Relaxed surfaces of Mn11Ge8 (Pnma)

Miller indices refer to the conventional cell with roughly a = 13.0 Å, b = 5.0 Å, c = 15.7 Å. A slab's termination, or an adsorbate's site, needn't be the most stable one. Unless it was free, the lattice is the bulk crystal's, which may come from another functional.

A (100) slab with C added as an adsorbate (CGe32Mn44, net moment 123.5 μB), relaxed in RPBE with the first 56 atoms held:
77
Lattice="5.096 0 0 0 15.9557 0 0 0 27.3794" pbc="T T F"
Ge 1.274 11.971 5.768
Ge 1.274 0.912 6.502
Ge 3.822 7.853 6.541
Mn 1.274 14.372 6.491
Mn 0.004 9.995 6.749
Mn 2.544 9.995 6.749
Mn 3.822 12.761 6.665
Ge 1.274 4.829 6.81
Mn 3.822 0.124 7.21
Mn 3.822 5.458 7.344
Mn 1.274 7.358 7.473
Mn 2.561 2.766 7.557
Mn 5.083 2.766 7.557
Mn 1.274 12.038 8.404
Ge 3.822 11.162 8.635
Ge 2.578 14.183 8.657
Ge 5.066 14.183 8.657
Ge 1.274 9.536 8.881
Mn 3.822 8.511 9.243
Mn 1.274 0.459 9.284
Ge 3.822 1.491 9.375
Ge 0.013 6.188 9.488
Ge 2.535 6.188 9.488
Ge 1.274 3.13 9.685
Mn 3.822 4.031 9.816
Mn 0.033 10.783 10.732
Mn 2.515 10.783 10.732
Mn 1.274 13.48 10.715
Mn 3.822 15.265 10.711
Mn 1.274 8.05 10.821
Ge 3.822 12.834 11.408
Mn 1.274 4.897 11.48
Mn 2.558 1.922 11.573
Mn 5.086 1.922 11.573
Mn 3.822 6.467 11.736
Ge 3.822 8.989 11.807
Ge 1.274 15.699 11.754
Ge 3.822 4.06 12.263
Ge 1.274 11.895 12.617
Ge 3.822 0.257 13.125
Ge 1.274 6.967 13.072
Mn 1.274 9.488 13.144
Mn 0.01 14.034 13.306
Mn 2.538 14.034 13.306
Mn 3.822 11.059 13.399
Ge 1.274 3.121 13.472
Mn 2.581 5.173 14.147
Mn 5.063 5.173 14.147
Mn 3.822 7.906 14.058
Mn 1.274 0.691 14.168
Mn 3.822 2.476 14.164
Mn 1.274 11.925 15.063
Ge 3.822 12.825 15.195
Ge 2.562 9.768 15.392
Ge 5.083 9.768 15.392
Ge 1.274 14.465 15.505
Mn 3.822 15.474 15.612
Mn 1.274 7.462 15.666
Ge 3.822 6.428 16.007
Ge 0.03 1.773 16.23
Ge 2.518 1.773 16.23
Ge 1.274 4.803 16.247
Mn 3.822 3.922 16.489
Mn 0.009 13.228 17.315
Mn 2.539 13.228 17.315
Mn 3.822 8.61 17.44
Mn 1.274 10.45 17.478
Mn 1.274 15.799 17.667
Ge 3.822 11.135 17.97
Mn 2.553 5.969 18.136
Mn 5.091 5.969 18.136
C 1.274 12.174 18.146
Mn 1.274 3.21 18.216
Mn 3.822 1.594 18.411
Ge 1.274 8.108 18.372
Ge 3.822 15.053 18.357
Ge 3.822 3.997 19.128

A (100) slab with H added as an adsorbate (Ge32HMn44, net moment 125.7 μB), relaxed in RPBE with the first 56 atoms held:
77
Lattice="5.096 0 0 0 15.9557 0 0 0 27.3794" pbc="T T F"
Ge 1.274 11.971 5.768
Ge 1.274 0.912 6.502
Ge 3.822 7.853 6.541
Mn 1.274 14.372 6.491
Mn 0.004 9.995 6.749
Mn 2.544 9.995 6.749
Mn 3.822 12.761 6.665
Ge 1.274 4.829 6.81
Mn 3.822 0.124 7.21
Mn 3.822 5.458 7.344
Mn 1.274 7.358 7.473
Mn 2.561 2.766 7.557
Mn 5.083 2.766 7.557
Mn 1.274 12.038 8.404
Ge 3.822 11.162 8.635
Ge 2.578 14.183 8.657
Ge 5.066 14.183 8.657
Ge 1.274 9.536 8.881
Mn 3.822 8.511 9.243
Mn 1.274 0.459 9.284
Ge 3.822 1.491 9.375
Ge 0.013 6.188 9.488
Ge 2.535 6.188 9.488
Ge 1.274 3.13 9.685
Mn 3.822 4.031 9.816
Mn 0.033 10.783 10.732
Mn 2.515 10.783 10.732
Mn 1.274 13.48 10.715
Mn 3.822 15.265 10.711
Mn 1.274 8.05 10.821
Ge 3.822 12.834 11.408
Mn 1.274 4.897 11.48
Mn 2.558 1.922 11.573
Mn 5.086 1.922 11.573
Mn 3.822 6.467 11.736
Ge 3.822 8.989 11.807
Ge 1.274 15.699 11.754
Ge 3.822 4.06 12.263
Ge 1.274 11.895 12.617
Ge 3.822 0.257 13.125
Ge 1.274 6.967 13.072
Mn 1.274 9.488 13.144
Mn 0.01 14.034 13.306
Mn 2.538 14.034 13.306
Mn 3.822 11.059 13.399
Ge 1.274 3.121 13.472
Mn 2.581 5.173 14.147
Mn 5.063 5.173 14.147
Mn 3.822 7.906 14.058
Mn 1.274 0.691 14.168
Mn 3.822 2.476 14.164
Mn 1.274 11.925 15.063
Ge 3.822 12.825 15.195
Ge 2.562 9.768 15.392
Ge 5.083 9.768 15.392
Ge 1.274 14.465 15.505
Mn 1.273 7.449 15.632
Mn 3.824 15.487 15.593
Ge 3.821 6.427 15.998
Ge 0.031 1.77 16.225
Ge 2.521 1.766 16.229
Ge 1.274 4.803 16.25
Mn 3.821 3.92 16.477
Mn 0.018 13.18 17.315
Mn 2.529 13.18 17.314
Mn 3.824 8.615 17.409
Mn 1.274 10.586 17.536
Mn 1.272 15.815 17.682
Ge 3.822 11.148 17.99
Mn 2.553 5.989 18.131
Mn 5.092 5.994 18.129
Mn 1.281 3.197 18.214
Ge 1.277 8.146 18.325
H 1.274 12.426 18.258
Ge 3.821 15.017 18.349
Mn 3.83 1.584 18.404
Ge 3.827 4.002 19.109

A (100) slab with N added as an adsorbate (Ge32Mn44N, net moment 123.8 μB), relaxed in RPBE with the first 56 atoms held:
77
Lattice="5.096 0 0 0 15.9557 0 0 0 27.3794" pbc="T T F"
Ge 1.274 11.971 5.768
Ge 1.274 0.912 6.502
Ge 3.822 7.853 6.541
Mn 1.274 14.372 6.491
Mn 0.004 9.995 6.749
Mn 2.544 9.995 6.749
Mn 3.822 12.761 6.665
Ge 1.274 4.829 6.81
Mn 3.822 0.124 7.21
Mn 3.822 5.458 7.344
Mn 1.274 7.358 7.473
Mn 2.561 2.766 7.557
Mn 5.083 2.766 7.557
Mn 1.274 12.038 8.404
Ge 3.822 11.162 8.635
Ge 2.578 14.183 8.657
Ge 5.066 14.183 8.657
Ge 1.274 9.536 8.881
Mn 3.822 8.511 9.243
Mn 1.274 0.459 9.284
Ge 3.822 1.491 9.375
Ge 0.013 6.188 9.488
Ge 2.535 6.188 9.488
Ge 1.274 3.13 9.685
Mn 3.822 4.031 9.816
Mn 0.033 10.783 10.732
Mn 2.515 10.783 10.732
Mn 1.274 13.48 10.715
Mn 3.822 15.265 10.711
Mn 1.274 8.05 10.821
Ge 3.822 12.834 11.408
Mn 1.274 4.897 11.48
Mn 2.558 1.922 11.573
Mn 5.086 1.922 11.573
Mn 3.822 6.467 11.736
Ge 3.822 8.989 11.807
Ge 1.274 15.699 11.754
Ge 3.822 4.06 12.263
Ge 1.274 11.895 12.617
Ge 3.822 0.257 13.125
Ge 1.274 6.967 13.072
Mn 1.274 9.488 13.144
Mn 0.01 14.034 13.306
Mn 2.538 14.034 13.306
Mn 3.822 11.059 13.399
Ge 1.274 3.121 13.472
Mn 2.581 5.173 14.147
Mn 5.063 5.173 14.147
Mn 3.822 7.906 14.058
Mn 1.274 0.691 14.168
Mn 3.822 2.476 14.164
Mn 1.274 11.925 15.063
Ge 3.822 12.825 15.195
Ge 2.562 9.768 15.392
Ge 5.083 9.768 15.392
Ge 1.274 14.465 15.505
Mn 1.274 7.461 15.644
Mn 3.822 15.477 15.61
Ge 3.822 6.426 15.999
Ge 0.029 1.784 16.225
Ge 2.519 1.784 16.225
Ge 1.274 4.819 16.255
Mn 3.822 3.927 16.491
Mn 0.033 13.209 17.337
Mn 2.515 13.209 17.337
Mn 3.822 8.599 17.403
Mn 1.274 10.636 17.506
Mn 1.274 15.825 17.644
Ge 3.822 11.112 17.903
Mn 2.552 6.012 18.136
Mn 5.092 6.012 18.136
Mn 1.274 3.215 18.214
Ge 1.274 8.175 18.335
N 1.274 12.329 18.302
Ge 3.822 15.052 18.335
Mn 3.822 1.602 18.414
Ge 3.822 4.021 19.119
